Relaxed point defects in MgSi2B12 (Pnma)

Each is one defect in a periodic cell, named by the atoms that it adds and removes. Nearby atoms may have rearranged, and its site needn't be the most stable one. Unless it was free, the lattice is the bulk crystal's, which may come from another functional.

One interstitial Si atom (B96Mg8Si17, charge -1, atomic moments summing to 0.5 μB), loosely relaxed in r2SCAN:
121
Lattice="0 6.1125 -8.3769 0 -6.1125 -8.3769 -11.0027 0 0" pbc="T T T"
B -7.383 -0.094 -16.486
B -1.849 0.093 -16.487
B -8.694 -0.552 -15.351
B -3.14 0.56 -15.358
B -3.213 -0.57 -13.956
B -8.63 0.56 -13.952
B -7.082 1.529 -13.855
Mg -4.686 1.528 -13.889
B -1.691 -1.536 -13.811
Si -6.382 -1.535 -13.669
Si -0.92 1.528 -13.34
B -4.439 -1.538 -13.044
B -9.845 1.529 -13.004
B -1.922 -0.124 -12.818
B -7.321 0.088 -12.845
B -9.098 -3.155 -12.303
B -3.649 -2.98 -12.294
B -3.642 -0.101 -12.276
B -9.055 0.103 -12.299
B -9.055 2.955 -12.298
B -3.638 3.157 -12.277
B -1.117 -1.542 -12.103
B -6.524 1.529 -12.094
Si -10.064 -1.517 -11.699
Si -4.585 1.529 -11.449
B -3.902 -1.56 -11.276
B -9.183 1.53 -11.295
B -7.785 -3.619 -11.167
B -2.345 -2.512 -11.16
Mg -6.276 -1.541 -11.23
B -2.391 -0.618 -11.162
B -7.727 0.54 -11.172
B -7.728 2.519 -11.171
B -2.385 3.672 -11.164
Si -0.68 1.508 -10.886
B -2.286 -3.615 -9.774
B -7.823 -2.514 -9.757
B -7.813 -0.572 -9.758
B -2.294 0.523 -9.757
B -2.287 2.526 -9.761
B -7.813 3.628 -9.76
B -9.35 -1.539 -9.667
Mg -0.71 -1.294 -9.727
Mg -0.707 4.339 -9.728
B -9.35 4.596 -9.668
B -3.807 -4.584 -9.62
B -3.831 1.529 -9.601
Si -10.103 -4.585 -9.475
Si -9.982 1.528 -9.42
Si -4.564 -1.537 -9.225
Si -4.562 4.593 -9.225
B -1.065 -4.584 -8.865
B -6.588 -1.54 -8.82
B -6.587 4.597 -8.819
B -1.033 1.53 -8.705
B -3.588 -3.161 -8.628
B -9.127 -2.973 -8.646
B -9.102 -0.113 -8.632
B -3.614 0.103 -8.624
B -3.614 2.952 -8.623
B -9.103 3.17 -8.633
B -1.848 -3.146 -8.11
B -7.384 -2.961 -8.109
B -7.379 -0.115 -8.109
B -7.379 3.173 -8.11
B -1.884 0.087 -8.042
B -1.884 2.971 -8.042
B -4.377 -4.584 -7.911
B -9.921 -1.535 -7.89
B -4.409 1.529 -7.895
B -9.921 4.594 -7.89
Si -6.408 -4.583 -7.512
Si -6.427 1.529 -7.517
Si -0.897 -1.541 -7.272
Si -0.897 4.601 -7.273
B -1.6 -4.583 -7.096
B -7.168 -1.536 -7.118
B -7.168 4.594 -7.118
Mg -10.236 -4.582 -7.018
B -3.139 -3.612 -6.98
B -8.695 -2.501 -6.975
B -8.691 -0.572 -6.971
B -3.194 0.541 -6.967
Mg -10.233 1.523 -7.008
B -1.64 1.529 -7.039
B -3.193 2.517 -6.968
B -8.694 3.63 -6.973
B -8.631 -3.616 -5.573
B -3.21 -2.487 -5.581
B -3.229 -0.551 -5.574
B -8.651 0.552 -5.574
B -8.653 2.504 -5.573
B -3.229 3.608 -5.576
B -7.124 1.529 -5.478
Mg -4.724 1.524 -5.513
B -1.689 -1.52 -5.433
Si -6.381 -1.521 -5.293
Si -0.937 1.529 -5.022
B -4.437 -1.518 -4.665
B -9.89 1.529 -4.637
B -7.322 -3.142 -4.467
B -7.357 0.091 -4.461
B -7.359 2.967 -4.46
B -1.919 -2.932 -4.442
B -1.906 -0.102 -4.436
B -1.908 3.158 -4.438
B -3.646 -0.077 -3.914
B -9.097 0.1 -3.927
B -1.114 -1.516 -3.725
B -6.564 1.529 -3.708
Si -10.062 -1.537 -3.324
Si -4.603 1.529 -3.076
Mg -6.274 -1.51 -2.853
B -3.899 -1.499 -2.898
B -9.308 1.529 -2.931
B -2.343 -0.543 -2.781
B -7.783 0.565 -2.792
B -7.822 -0.543 -1.379
B -2.286 0.559 -1.398
B -9.126 -0.082 -0.269
B -3.588 0.106 -0.251

One interstitial Si atom (B96Mg8Si17, charge -3, atomic moments summing to 0.5 μB), loosely relaxed in r2SCAN:
121
Lattice="0 6.1125 -8.3769 0 -6.1125 -8.3769 -11.0027 0 0" pbc="T T T"
B -7.367 -0.108 -16.518
B -1.835 0.097 -16.499
B -3.153 0.54 -15.386
Mg -10.369 0.985 -15.379
B -8.616 -0.604 -15.328
B -3.187 -0.568 -13.964
B -8.617 0.461 -13.919
B -7.128 1.489 -13.894
Mg -4.735 1.472 -13.917
B -1.66 -1.528 -13.832
Si -6.347 -1.529 -13.664
Si -0.933 1.527 -13.428
B -4.397 -1.528 -13.034
B -9.89 1.422 -12.995
B -1.878 -0.102 -12.822
B -7.324 0.074 -12.822
B -9.111 2.902 -12.399
B -9.058 -3.13 -12.26
B -3.605 -2.964 -12.293
B -3.605 -0.092 -12.291
B -9.057 0.075 -12.259
B -3.669 3.141 -12.294
B -1.057 -1.528 -12.11
B -6.568 1.556 -12.113
Si -10 -1.527 -11.657
Si -4.606 1.53 -11.468
B -3.823 -1.528 -11.285
B -9.314 1.538 -11.32
B -7.76 -3.653 -11.168
B -2.295 -2.495 -11.175
Mg -6.265 -1.525 -11.24
B -2.296 -0.56 -11.172
B -7.757 0.598 -11.168
B -7.81 2.527 -11.228
B -2.337 3.622 -11.206
Mg -0.533 4.585 -10.016
B -2.258 -3.63 -9.78
B -7.761 -2.587 -9.773
B -7.758 -0.472 -9.774
B -2.258 0.572 -9.781
B -2.255 2.497 -9.796
B -7.869 3.638 -9.799
B -9.262 -1.529 -9.652
Mg -0.619 -1.54 -9.673
B -3.791 -4.591 -9.648
B -3.79 1.534 -9.647
B -9.398 4.586 -9.597
Si -10.041 -4.568 -9.458
Si -10.04 1.51 -9.457
Si -4.488 -1.528 -9.306
Si -4.559 4.583 -9.27
B -6.457 -1.529 -8.983
B -1.035 -4.583 -8.862
B -1.034 1.525 -8.862
B -6.592 4.584 -8.871
B -3.57 -3.17 -8.653
B -9.092 -2.991 -8.671
B -9.089 -0.066 -8.673
B -3.57 0.113 -8.654
B -3.577 2.964 -8.663
B -9.089 3.157 -8.634
B -7.204 -2.939 -8.193
B -7.203 -0.117 -8.194
B -1.846 -3.159 -8.101
B -1.845 0.102 -8.102
B -1.834 2.959 -8.122
B -7.367 3.165 -8.143
B -4.379 -4.609 -7.948
B -4.378 1.553 -7.947
B -9.858 4.585 -7.849
Si -6.406 1.546 -7.551
Si -6.405 -4.602 -7.549
Si -8.616 -1.529 -7.339
B -6.728 -1.528 -7.292
Si -0.883 4.585 -7.327
Si -0.955 -1.527 -7.218
B -1.641 -4.584 -7.077
B -1.64 1.528 -7.077
B -7.107 4.585 -7.146
B -3.185 -3.633 -7.002
B -3.185 0.579 -7.003
Mg -10.368 2.074 -7.003
B -3.151 2.517 -7.008
B -8.618 3.662 -6.953
B -9.607 -3.045 -6.873
B -9.608 -0.015 -6.873
B -10.221 -1.53 -6.246
B -8.73 -3.844 -5.655
B -8.729 0.787 -5.655
B -3.317 -2.522 -5.593
B -3.318 -0.536 -5.591
B -3.186 3.623 -5.589
B -1.871 -1.528 -5.502
B -7.128 1.568 -5.518
Mg -4.734 1.577 -5.539
B -8.617 2.593 -5.542
Si -6.422 -1.528 -5.365
Si -0.934 1.528 -5.05
B -7.407 -3.164 -4.563
B -4.496 -1.528 -4.63
B -7.407 0.107 -4.564
B -9.89 1.633 -4.619
B -1.963 -2.955 -4.496
B -1.963 -0.103 -4.495
B -7.324 2.983 -4.444
B -1.877 3.159 -4.447
Si -10.152 -1.528 -4.197
B -9.11 0.154 -4.023
B -1.171 -1.528 -3.862
B -3.67 -0.086 -3.915
B -6.568 1.501 -3.737
Si -4.606 1.527 -3.094
Mg -6.328 -1.527 -2.915
B -3.887 -1.529 -2.9
B -7.808 0.531 -2.854
B -9.315 1.518 -2.943
B -2.338 -0.565 -2.828
B -7.868 -0.583 -1.42
B -2.258 0.557 -1.421
B -9.088 -0.1 -0.256
B -3.579 0.092 -0.287

One interstitial B atom (B97Mg8Si16, charge -3), loosely relaxed in r2SCAN:
121
Lattice="0 6.1125 -8.3769 0 -6.1125 -8.3769 -11.0027 0 0" pbc="T T T"
B -7.325 -0.13 -16.486
B -1.968 0.081 -16.419
B -8.678 -0.543 -15.38
B -3.218 0.533 -15.311
B -8.66 0.565 -13.98
B -3.217 -0.562 -13.917
B -7.127 1.53 -13.856
Mg -4.744 1.522 -13.853
B -1.673 -1.524 -13.789
Si -6.371 -1.527 -13.674
Si -0.921 1.528 -13.422
B -4.424 -1.519 -13.016
B -9.892 1.529 -13.044
B -1.886 -0.105 -12.786
B -7.359 0.091 -12.85
B -3.631 -2.959 -12.253
B -3.626 -0.085 -12.255
B -9.098 0.099 -12.321
B -9.099 2.96 -12.32
B -3.628 3.139 -12.259
B -9.032 -3.197 -12.245
B -1.101 -1.528 -12.064
B -6.564 1.53 -12.089
Si -10.033 -1.558 -11.695
Si -4.592 1.529 -11.428
B -9.313 1.529 -11.32
B -7.644 -3.563 -11.169
Mg -6.25 -1.51 -11.232
B -3.881 -1.504 -11.244
B -7.784 0.567 -11.179
B -7.787 2.492 -11.176
B -2.384 -2.464 -11.122
B -2.314 -0.554 -11.113
B -2.315 3.612 -11.119
B -7.739 -2.467 -9.765
B -7.803 -0.544 -9.761
B -7.807 3.601 -9.762
B -2.427 -3.601 -9.709
Mg -0.542 -2.194 -9.743
B -9.306 -1.546 -9.682
B -2.277 0.559 -9.747
B -2.276 2.497 -9.745
B -9.312 4.604 -9.681
B -3.915 -4.586 -9.567
B -3.795 1.529 -9.589
Si -10.103 1.528 -9.462
B -9.408 -4.583 -9.358
Si -4.571 -1.497 -9.195
Si -4.575 4.552 -9.198
B -1.257 -4.589 -8.803
B -6.567 -1.48 -8.814
B -1.062 1.528 -8.833
B -6.572 4.539 -8.818
B -9.009 -3.046 -8.699
B -9.13 3.164 -8.65
B -3.702 -3.154 -8.572
B -9.127 -0.105 -8.649
B -3.574 0.11 -8.599
B -3.575 2.948 -8.598
B -7.322 -2.924 -8.111
B -7.388 -0.087 -8.104
B -1.843 0.1 -8.08
B -1.842 2.958 -8.078
B -7.391 3.146 -8.104
B -1.965 -3.142 -8.045
B -9.902 -1.574 -7.92
B -4.378 1.529 -7.886
B -9.904 4.634 -7.916
B -4.442 -4.585 -7.834
Si -6.427 -4.584 -7.485
Si -6.423 1.531 -7.506
Mg -10.265 -4.586 -7.288
Si -0.906 -1.519 -7.3
Si -0.906 4.578 -7.29
B -1.659 -4.587 -7.064
B -7.151 -1.518 -7.12
B -7.151 4.578 -7.121
B -8.677 -2.509 -7.004
B -8.693 -0.572 -6.975
B -3.136 0.565 -6.951
Mg -10.249 1.536 -6.994
B -1.605 1.528 -7.041
B -8.694 3.631 -6.977
B -3.214 -3.591 -6.935
B -3.134 2.496 -6.949
B -8.662 -3.622 -5.603
B -8.624 0.565 -5.562
B -8.622 2.494 -5.562
B -3.216 -2.496 -5.544
B -3.198 -0.564 -5.549
B -7.079 1.532 -5.496
Mg -4.705 1.528 -5.5
B -3.197 3.62 -5.549
B -1.673 -1.535 -5.418
Si -6.374 -1.527 -5.293
Si -0.871 1.528 -4.864
B -4.426 -1.539 -4.643
B -9.824 1.533 -4.646
B -7.361 -3.145 -4.471
B -7.295 0.092 -4.467
B -7.295 2.973 -4.465
B -1.888 -2.953 -4.414
B -1.902 -0.117 -4.404
B -1.902 3.172 -4.403
B -3.632 -0.098 -3.877
B -9.032 0.146 -3.868
B -1.102 -1.532 -3.693
B -6.499 1.529 -3.722
Si -10.033 -1.492 -3.317
Si -4.593 1.528 -3.063
B -3.884 -1.555 -2.871
Mg -6.256 -1.536 -2.856
B -7.645 0.516 -2.791
B -2.389 -0.593 -2.748
B -9.065 1.531 -2.668
Si -0.142 1.495 -2.112
Mg -0.575 -0.943 -1.36
B -7.745 -0.585 -1.386
B -2.427 0.536 -1.332
B -9.012 -0.007 -0.32
B -3.703 0.094 -0.195

One interstitial B atom (B97Mg8Si16, charge -2, atomic moments summing to 0.6 μB), loosely relaxed in r2SCAN:
121
Lattice="0 6.1125 -8.3769 0 -6.1125 -8.3769 -11.0027 0 0" pbc="T T T"
B -7.335 -0.123 -16.481
B -1.943 0.08 -16.422
B -8.677 -0.542 -15.37
B -3.204 0.535 -15.318
B -8.653 0.568 -13.97
B -3.211 -0.559 -13.921
B -7.12 1.532 -13.851
Mg -4.729 1.523 -13.855
B -1.67 -1.523 -13.789
Si -6.373 -1.526 -13.662
Si -0.917 1.528 -13.419
B -4.422 -1.518 -13.019
B -9.887 1.532 -13.037
B -1.884 -0.104 -12.787
B -7.355 0.094 -12.843
B -9.029 -3.172 -12.255
B -3.629 -2.958 -12.256
B -3.624 -0.083 -12.258
B -9.094 0.105 -12.315
B -9.096 2.961 -12.314
B -3.628 3.138 -12.265
B -1.099 -1.525 -12.067
B -6.559 1.532 -12.083
Si -10.034 -1.54 -11.7
Si -4.589 1.529 -11.43
B -9.308 1.532 -11.313
B -7.671 -3.576 -11.159
Mg -6.248 -1.489 -11.226
B -3.878 -1.502 -11.247
B -7.781 0.569 -11.172
B -7.784 2.496 -11.171
B -2.38 -2.461 -11.129
B -2.312 -0.552 -11.116
B -2.316 3.611 -11.125
B -7.755 -2.471 -9.76
B -7.811 -0.543 -9.755
B -2.272 0.56 -9.75
B -7.814 3.603 -9.754
B -2.4 -3.6 -9.724
Mg -0.55 -2.171 -9.748
B -9.313 -1.54 -9.678
B -2.271 2.499 -9.749
B -9.318 4.602 -9.674
Mg -0.607 5.087 -9.738
B -3.894 -4.587 -9.576
B -3.791 1.53 -9.593
Si -10.104 1.529 -9.469
B -9.501 -4.581 -9.348
Si -4.567 -1.5 -9.2
Si -4.571 4.557 -9.203
B -1.213 -4.589 -8.801
B -6.57 -1.49 -8.808
B -1.057 1.529 -8.836
B -6.573 4.55 -8.808
B -9.035 -3.034 -8.692
B -3.683 -3.158 -8.582
B -9.129 -0.101 -8.645
B -3.57 0.11 -8.603
B -3.572 2.951 -8.602
B -9.13 3.162 -8.644
B -7.335 -2.929 -8.107
B -7.39 -0.089 -8.099
B -1.838 0.1 -8.085
B -1.836 2.962 -8.083
B -7.39 3.15 -8.098
B -1.941 -3.142 -8.05
B -9.909 -1.57 -7.919
B -4.371 1.531 -7.891
B -9.909 4.633 -7.914
B -4.428 -4.585 -7.845
Si -6.42 -4.582 -7.485
Si -6.413 1.531 -7.497
Si -0.903 -1.516 -7.297
Si -0.899 4.579 -7.28
Mg -10.237 -4.585 -7.215
B -1.644 -4.587 -7.063
B -7.161 -1.518 -7.114
B -7.158 4.578 -7.113
B -8.68 -2.508 -6.997
B -8.7 -0.573 -6.971
B -3.13 0.564 -6.955
Mg -10.248 1.534 -6.989
B -1.597 1.53 -7.049
B -3.128 2.5 -6.953
B -8.7 3.635 -6.971
B -3.2 -3.594 -6.943
B -8.656 -3.619 -5.593
B -3.212 -2.499 -5.551
B -3.197 -0.566 -5.556
B -8.627 0.562 -5.554
B -8.627 2.498 -5.554
B -3.195 3.623 -5.554
B -7.077 1.531 -5.481
Mg -4.691 1.528 -5.504
B -1.673 -1.536 -5.422
Si -6.375 -1.528 -5.288
Si -0.884 1.528 -4.859
B -4.425 -1.539 -4.647
B -9.824 1.532 -4.601
B -7.357 -3.143 -4.464
B -7.305 0.092 -4.462
B -7.305 2.971 -4.46
B -1.888 -2.954 -4.419
B -1.903 -0.12 -4.41
B -1.901 3.175 -4.406
B -3.632 -0.099 -3.883
B -9.03 0.122 -3.877
B -1.103 -1.536 -3.702
B -6.505 1.529 -3.722
Si -10.04 -1.504 -3.316
Si -4.589 1.528 -3.067
B -3.884 -1.555 -2.876
Mg -6.254 -1.557 -2.848
B -2.387 -0.597 -2.757
B -7.672 0.527 -2.783
B -9.126 1.532 -2.751
Si -0.187 1.469 -2.191
B -7.758 -0.58 -1.381
B -2.399 0.53 -1.346
B -9.036 -0.015 -0.311
B -3.682 0.097 -0.205

Mg in place of one Si atom (B96Mg9Si15, charge +4), loosely relaxed in r2SCAN:
120
Lattice="0 6.1125 -8.3769 0 -6.1125 -8.3769 -11.0027 0 0" pbc="T T T"
B -7.428 -0.11 -16.51
B -1.87 0.08 -16.447
B -8.719 -0.56 -15.353
B -3.166 0.542 -15.325
B -8.667 0.554 -13.959
B -3.203 -0.56 -13.923
Mg -4.722 1.54 -13.87
B -1.67 -1.532 -13.775
B -7.144 1.534 -13.838
Si -6.38 -1.524 -13.67
Si -0.961 1.557 -13.469
B -4.419 -1.523 -13.011
B -9.896 1.557 -13.026
B -1.895 -0.11 -12.775
B -7.343 0.095 -12.839
B -9.085 -3.165 -12.342
B -3.633 -2.972 -12.258
B -9.099 0.108 -12.289
B -9.081 3 -12.308
B -3.635 3.149 -12.268
B -3.633 -0.091 -12.25
B -1.103 -1.549 -12.061
B -6.541 1.538 -12.09
Si -10.053 -1.552 -11.724
Si -4.587 1.533 -11.44
B -9.116 1.572 -11.438
B -7.795 -3.617 -11.183
Mg -6.232 -1.628 -11.233
B -3.871 -1.533 -11.232
B -7.741 0.563 -11.153
B -7.733 2.538 -11.162
B -2.334 3.625 -11.156
B -2.35 -2.52 -11.139
B -2.339 -0.597 -11.116
Mg -0.394 0.841 -11.018
B -7.837 -2.501 -9.788
B -7.808 -0.544 -9.787
B -2.284 2.522 -9.751
B -7.81 3.63 -9.79
B -2.338 -3.661 -9.743
Mg -0.593 -2.154 -9.7
B -9.365 -1.493 -9.7
B -2.31 0.526 -9.722
B -9.391 4.575 -9.696
Mg -0.786 4.659 -9.689
B -3.844 -4.605 -9.591
B -3.815 1.533 -9.605
Si -10.107 -4.602 -9.506
Si -4.568 -1.54 -9.206
Si -4.565 4.589 -9.216
B -1.082 -4.595 -8.841
B -6.594 -1.535 -8.843
B -6.591 4.61 -8.841
B -9.148 -2.953 -8.672
B -1.216 1.521 -8.74
B -3.622 -3.172 -8.598
B -9.039 -0.185 -8.638
B -3.616 0.091 -8.596
B -3.611 2.963 -8.602
B -9.022 3.279 -8.632
B -1.892 -3.16 -8.06
B -7.423 -2.933 -8.137
B -7.373 -0.087 -8.132
B -1.872 0.07 -8.054
B -1.861 2.984 -8.062
B -7.364 3.165 -8.132
B -4.406 -4.595 -7.879
B -9.954 -1.503 -7.906
B -4.361 1.532 -7.902
B -9.953 4.575 -7.898
Si -6.459 -4.582 -7.514
Si -6.404 1.536 -7.515
Si -0.915 -1.512 -7.273
Mg -10.227 1.526 -7.168
Si -0.895 4.584 -7.235
Mg -10.215 -4.572 -7.069
B -1.643 -4.596 -7.074
B -7.176 -1.529 -7.13
B -7.171 4.604 -7.125
B -8.722 -2.479 -6.988
B -8.707 -0.539 -6.973
B -1.628 1.529 -7.03
B -8.701 3.608 -6.972
B -3.171 -3.611 -6.95
B -3.166 0.551 -6.945
B -3.162 2.521 -6.946
B -8.661 -3.585 -5.591
B -3.21 -2.493 -5.562
B -3.208 -0.563 -5.555
B -8.659 0.574 -5.6
B -8.654 2.488 -5.602
B -3.203 3.626 -5.55
B -7.112 1.532 -5.49
Mg -4.71 1.51 -5.482
B -1.677 -1.526 -5.422
Si -6.38 -1.517 -5.3
Si -0.916 1.525 -5.028
B -9.896 1.533 -4.675
B -4.425 -1.526 -4.649
B -7.335 -3.127 -4.473
B -7.364 0.096 -4.478
B -7.356 2.97 -4.478
B -1.902 -2.942 -4.421
B -1.893 -0.098 -4.426
B -1.894 3.145 -4.417
B -9.1 0.112 -3.956
B -3.632 -0.089 -3.888
B -1.105 -1.519 -3.713
B -6.565 1.531 -3.711
Si -10.082 -1.501 -3.341
Si -4.609 1.524 -3.052
B -9.32 1.534 -2.965
B -3.871 -1.528 -2.871
Mg -6.235 -1.405 -2.864
B -2.342 -0.549 -2.776
B -7.799 0.574 -2.808
B -7.844 -0.543 -1.406
B -2.311 0.549 -1.369
B -9.147 -0.095 -0.279
B -3.61 0.092 -0.217

Mg in place of one Si atom (B96Mg9Si15, charge -2), loosely relaxed in r2SCAN:
120
Lattice="0 6.1125 -8.3769 0 -6.1125 -8.3769 -11.0027 0 0" pbc="T T T"
B -7.381 -0.093 -16.525
B -1.872 0.104 -16.472
B -8.683 -0.532 -15.392
B -3.163 0.569 -15.354
B -8.624 0.564 -14.021
B -3.214 -0.552 -13.945
B -7.094 1.526 -13.891
Mg -4.716 1.535 -13.893
B -1.689 -1.529 -13.833
Si -6.396 -1.529 -13.677
Si -0.921 1.536 -13.432
B -9.859 1.551 -13.126
B -4.438 -1.521 -13.027
B -7.361 0.097 -12.873
B -1.895 -0.1 -12.813
B -9.101 0.126 -12.382
B -9.073 2.999 -12.416
B -9.115 -3.148 -12.33
B -3.64 -2.961 -12.274
B -3.64 -0.084 -12.274
B -3.636 3.142 -12.251
B -1.113 -1.523 -12.104
B -6.579 1.533 -12.107
Si -10.077 -1.502 -11.728
B -9.333 1.594 -11.49
Si -4.627 1.525 -11.44
B -3.885 -1.524 -11.259
B -7.799 -3.602 -11.192
B -2.342 -2.492 -11.163
Mg -6.314 -1.463 -11.244
B -2.354 -0.55 -11.152
B -7.844 0.597 -11.202
B -7.822 2.511 -11.224
B -2.349 3.618 -11.118
B -2.293 -3.611 -9.756
B -7.845 -2.5 -9.791
B -7.881 -0.525 -9.755
B -7.854 3.608 -9.787
Mg -0.783 -1.527 -9.681
B -2.348 0.556 -9.718
Mg -10.214 1.251 -9.69
B -2.387 2.455 -9.716
Mg -0.36 3.569 -9.737
B -9.33 4.609 -9.701
B -3.808 -4.576 -9.613
B -9.376 -1.517 -9.649
B -3.884 1.506 -9.59
Si -10.116 -4.591 -9.501
Si -4.594 -1.537 -9.233
Si -4.579 4.595 -9.215
B -6.614 -1.532 -8.859
B -6.605 4.588 -8.857
B -1.075 -4.584 -8.845
B -1.184 1.531 -8.762
B -9.129 -2.986 -8.674
B -9.156 3.175 -8.66
B -3.607 -3.152 -8.62
B -3.658 0.087 -8.591
B -3.673 2.945 -8.595
B -9.121 -0.155 -8.54
B -7.379 -2.967 -8.155
B -1.869 -3.14 -8.082
B -7.403 -0.13 -8.105
B -1.918 0.087 -8.052
B -1.956 2.959 -8.051
B -7.416 3.171 -8.141
B -4.389 -4.578 -7.914
B -9.912 -1.577 -7.861
B -4.452 1.517 -7.881
B -9.921 4.622 -7.914
Si -6.401 -4.586 -7.546
Si -6.467 1.525 -7.513
Mg -10.203 1.583 -7.271
Si -0.924 4.618 -7.339
Si -0.897 -1.533 -7.237
Mg -10.237 -4.602 -7.075
B -1.64 -4.575 -7.069
B -7.15 -1.558 -7.141
B -7.173 4.595 -7.15
B -3.167 -3.598 -6.969
B -8.671 -2.54 -7.009
B -1.696 1.525 -7.041
B -8.706 3.661 -7.003
B -8.681 -0.624 -6.944
B -3.212 0.538 -6.941
B -3.224 2.5 -6.944
B -8.614 -3.623 -5.654
B -8.674 0.54 -5.595
B -8.682 2.519 -5.609
B -3.232 3.621 -5.561
B -3.216 -2.496 -5.548
B -3.221 -0.569 -5.536
B -7.15 1.535 -5.499
Mg -4.771 1.502 -5.5
B -1.693 -1.536 -5.4
Si -6.374 -1.521 -5.301
Si -0.931 1.525 -5.062
B -9.904 1.539 -4.684
B -4.427 -1.529 -4.627
B -7.34 -3.14 -4.513
B -7.369 0.101 -4.479
B -7.376 2.973 -4.486
B -1.902 -2.959 -4.409
B -1.892 -0.108 -4.401
B -1.904 3.161 -4.441
B -3.625 -0.093 -3.871
B -9.111 0.128 -3.947
B -1.103 -1.539 -3.678
B -6.576 1.541 -3.724
Si -10.062 -1.506 -3.357
Si -4.607 1.535 -3.064
B -9.324 1.544 -2.959
Mg -6.285 -1.559 -2.862
B -3.869 -1.524 -2.856
B -7.79 0.577 -2.813
B -2.314 -0.56 -2.732
B -7.821 -0.537 -1.414
B -2.286 0.56 -1.384
B -9.123 -0.072 -0.306
B -3.595 0.112 -0.248

Mg in place of one Si atom (B96Mg9Si15, charge +3, atomic moments summing to 0.6 μB), loosely relaxed in r2SCAN:
120
Lattice="0 6.1125 -8.3769 0 -6.1125 -8.3769 -11.0027 0 0" pbc="T T T"
B -7.419 -0.112 -16.517
B -1.868 0.079 -16.449
B -8.707 -0.553 -15.358
B -3.167 0.544 -15.33
B -8.652 0.558 -13.973
B -3.201 -0.556 -13.92
B -7.129 1.535 -13.861
Mg -4.732 1.535 -13.874
B -1.67 -1.528 -13.774
Si -6.379 -1.521 -13.671
Si -0.945 1.554 -13.477
B -9.882 1.553 -13.054
B -4.418 -1.52 -13.007
B -1.887 -0.104 -12.774
B -7.352 0.094 -12.847
B -9.085 -3.163 -12.336
B -3.629 -2.968 -12.255
B -9.093 0.118 -12.324
B -9.086 2.986 -12.336
B -3.633 3.144 -12.265
B -3.626 -0.087 -12.246
B -1.095 -1.545 -12.063
B -6.558 1.537 -12.087
Si -10.045 -1.534 -11.739
Si -4.596 1.531 -11.438
B -9.227 1.565 -11.397
B -7.79 -3.611 -11.184
Mg -6.251 -1.554 -11.236
B -3.865 -1.528 -11.23
B -7.783 0.583 -11.172
B -7.781 2.51 -11.175
B -2.328 3.618 -11.155
B -2.343 -2.514 -11.139
B -2.325 -0.587 -11.114
Mg -0.366 0.911 -10.975
B -7.84 -2.492 -9.791
B -7.83 -0.524 -9.787
B -7.834 3.606 -9.79
B -2.329 -3.658 -9.745
Mg -0.587 -2.144 -9.706
B -9.371 -1.484 -9.697
B -2.296 0.533 -9.71
B -2.271 2.516 -9.738
B -9.395 4.566 -9.693
Mg -0.772 4.653 -9.692
B -3.833 -4.605 -9.598
B -3.805 1.533 -9.604
Si -10.101 -4.602 -9.509
Si -4.57 -1.537 -9.21
Si -4.57 4.586 -9.222
B -1.076 -4.595 -8.839
B -6.6 -1.525 -8.85
B -6.598 4.596 -8.847
B -9.146 -2.95 -8.673
B -1.187 1.523 -8.71
B -3.618 -3.172 -8.605
B -9.053 -0.171 -8.623
B -3.61 0.093 -8.593
B -3.606 2.963 -8.599
B -9.039 3.26 -8.618
B -1.89 -3.16 -8.063
B -7.417 -2.933 -8.145
B -7.381 -0.088 -8.129
B -7.375 3.162 -8.129
B -1.871 0.076 -8.04
B -1.86 2.982 -8.049
B -4.405 -4.595 -7.894
B -9.952 -1.507 -7.9
B -4.365 1.533 -7.901
B -9.949 4.579 -7.892
Si -6.438 -4.582 -7.514
Si -6.411 1.535 -7.517
Si -0.913 -1.515 -7.273
Mg -10.225 1.528 -7.173
Si -0.892 4.585 -7.233
Mg -10.204 -4.573 -7.062
B -1.643 -4.596 -7.073
B -7.173 -1.531 -7.134
B -7.167 4.603 -7.128
B -3.173 -3.615 -6.954
B -8.711 -2.487 -6.993
B -8.704 -0.55 -6.967
B -1.639 1.53 -7.013
B -8.699 3.618 -6.965
B -3.172 0.553 -6.938
B -3.167 2.521 -6.94
B -8.649 -3.595 -5.601
B -3.212 -2.498 -5.561
B -3.211 -0.566 -5.551
B -8.656 0.57 -5.596
B -8.652 2.491 -5.598
B -7.112 1.531 -5.488
Mg -4.717 1.512 -5.48
B -3.202 3.628 -5.546
B -1.681 -1.53 -5.422
Si -6.382 -1.525 -5.305
Si -0.913 1.524 -5.025
B -9.893 1.533 -4.672
B -4.427 -1.53 -4.644
B -7.35 -3.131 -4.475
B -7.359 0.093 -4.476
B -7.351 2.97 -4.476
B -1.899 -2.948 -4.423
B -1.893 -0.101 -4.424
B -1.891 3.148 -4.416
B -9.1 0.109 -3.951
B -3.632 -0.092 -3.885
B -1.102 -1.522 -3.715
B -6.563 1.53 -3.709
Si -10.074 -1.518 -3.356
Si -4.608 1.525 -3.053
B -9.313 1.534 -2.963
Mg -6.255 -1.475 -2.863
B -3.87 -1.534 -2.869
B -2.339 -0.555 -2.775
B -7.794 0.566 -2.808
B -7.846 -0.554 -1.409
B -2.302 0.547 -1.37
B -9.143 -0.098 -0.28
B -3.606 0.09 -0.224
